Relaxed structures: Im-3m Na(100) on I4/mmm In(110)

5 cells of Na(100) on 8 of In(110), with [012] along [1-10]; the film is strained by +0.9% and +0.0% in the plane and −0.1% along its normal. The learned potential PET-MAD placed the film on the substrate, for up to three pairs of terminations. DFT then relaxed up to 6 Å on each side of the interface, with the rest of the substrate held and the rest of the film rigid, and the same atoms of each slab alone.

The interface (In40Na30), relaxed in r2SCAN+rVV10:
70
Lattice="6.583 6.6448 0 -6.7072 6.6448 0 0 0 35.84" pbc="T T F"
In -3.352 3.321 7.003
In -0.03 3.321 7.003
In -6.706 6.643 7.003
In -3.383 6.644 7.003
In -0.061 6.644 7.003
In 3.262 6.644 7.003
In -3.414 9.966 7.003
In -0.092 9.966 7.003
In -1.707 4.978 9.338
In 1.616 4.978 9.338
In -5.06 8.301 9.338
In -1.738 8.301 9.338
In 1.585 8.301 9.338
In 4.907 8.301 9.338
In -1.769 11.623 9.338
In 1.554 11.623 9.338
In 0 0 11.673
In -3.354 3.322 11.673
In -0.031 3.322 11.673
In 3.292 3.322 11.673
In -3.385 6.645 11.673
In -0.062 6.645 11.673
In 3.261 6.645 11.673
In -0.093 9.967 11.673
In 1.714 1.731 13.791
In 4.788 4.946 13.855
In 4.725 8.365 13.881
In 1.729 11.337 13.97
In 1.588 6.582 14.247
In -0.553 8.863 14.492
In -2.482 6.559 14.645
In -0.487 4.345 14.718
In 2.554 4.019 15.629
In 2.457 9.012 15.8
In -0.062 13.184 15.755
In -1.193 2.428 17.085
In 3.76 6.413 17.061
In -4.389 8.111 17.093
In 0.152 10.485 17.102
In -1.226 7.59 17.279
Na -3.351 5.055 17.566
Na 0.646 4.851 18.093
Na -2.535 10.224 18.616
Na 1.768 8.247 18.779
Na 6.388 6.672 18.898
Na -1.875 2.985 20.392
Na -1.054 7.04 20.497
Na -4.636 8.399 20.536
Na 0.581 10.768 20.654
Na 3.271 5.907 20.752
Na 0.591 4.405 22.639
Na -3.436 5.624 22.697
Na 5.98 7.027 22.741
Na 1.873 8.349 22.778
Na -2.126 9.718 22.753
Na -2.047 3.038 24.746
Na 3.244 5.696 24.746
Na -0.755 7.025 24.746
Na -4.755 8.354 24.746
Na 0.536 11.012 24.746
Na 0.601 4.369 26.804
Na -3.399 5.697 26.804
Na 5.892 7.027 26.804
Na 1.892 8.355 26.804
Na -2.107 9.684 26.804
Na -2.038 3.041 28.947
Na 3.253 5.699 28.947
Na -0.746 7.028 28.947
Na -4.746 8.357 28.947
Na 0.545 11.014 28.947

The strained slab of Im-3m Na(100) alone (Na30), relaxed in r2SCAN+rVV10:
30
Lattice="6.583 6.6448 0 -6.7072 6.6448 0 0 0 24" pbc="T T F"
Na 0.61 4.362 6.761
Na -3.394 5.684 6.765
Na 5.902 7.02 6.767
Na 1.916 8.349 6.777
Na -2.098 9.671 6.76
Na -2.03 3.039 8.914
Na 3.257 5.677 8.909
Na -0.754 7.018 8.902
Na -4.749 8.35 8.905
Na 0.538 11.005 8.905
Na 0.604 4.367 10.968
Na -3.399 5.693 10.961
Na 5.896 7.015 10.965
Na 1.895 8.344 10.954
Na -2.101 9.666 10.968
Na -2.041 3.032 13.039
Na 3.25 5.69 13.039
Na -0.75 7.019 13.039
Na -4.749 8.348 13.039
Na 0.542 11.006 13.039
Na 0.606 4.363 15.096
Na -3.393 5.692 15.096
Na 5.898 7.021 15.096
Na 1.898 8.35 15.096
Na -2.102 9.679 15.096
Na -2.033 3.035 17.24
Na 3.259 5.693 17.24
Na -0.741 7.022 17.24
Na -4.74 8.351 17.24
Na 0.551 11.009 17.24
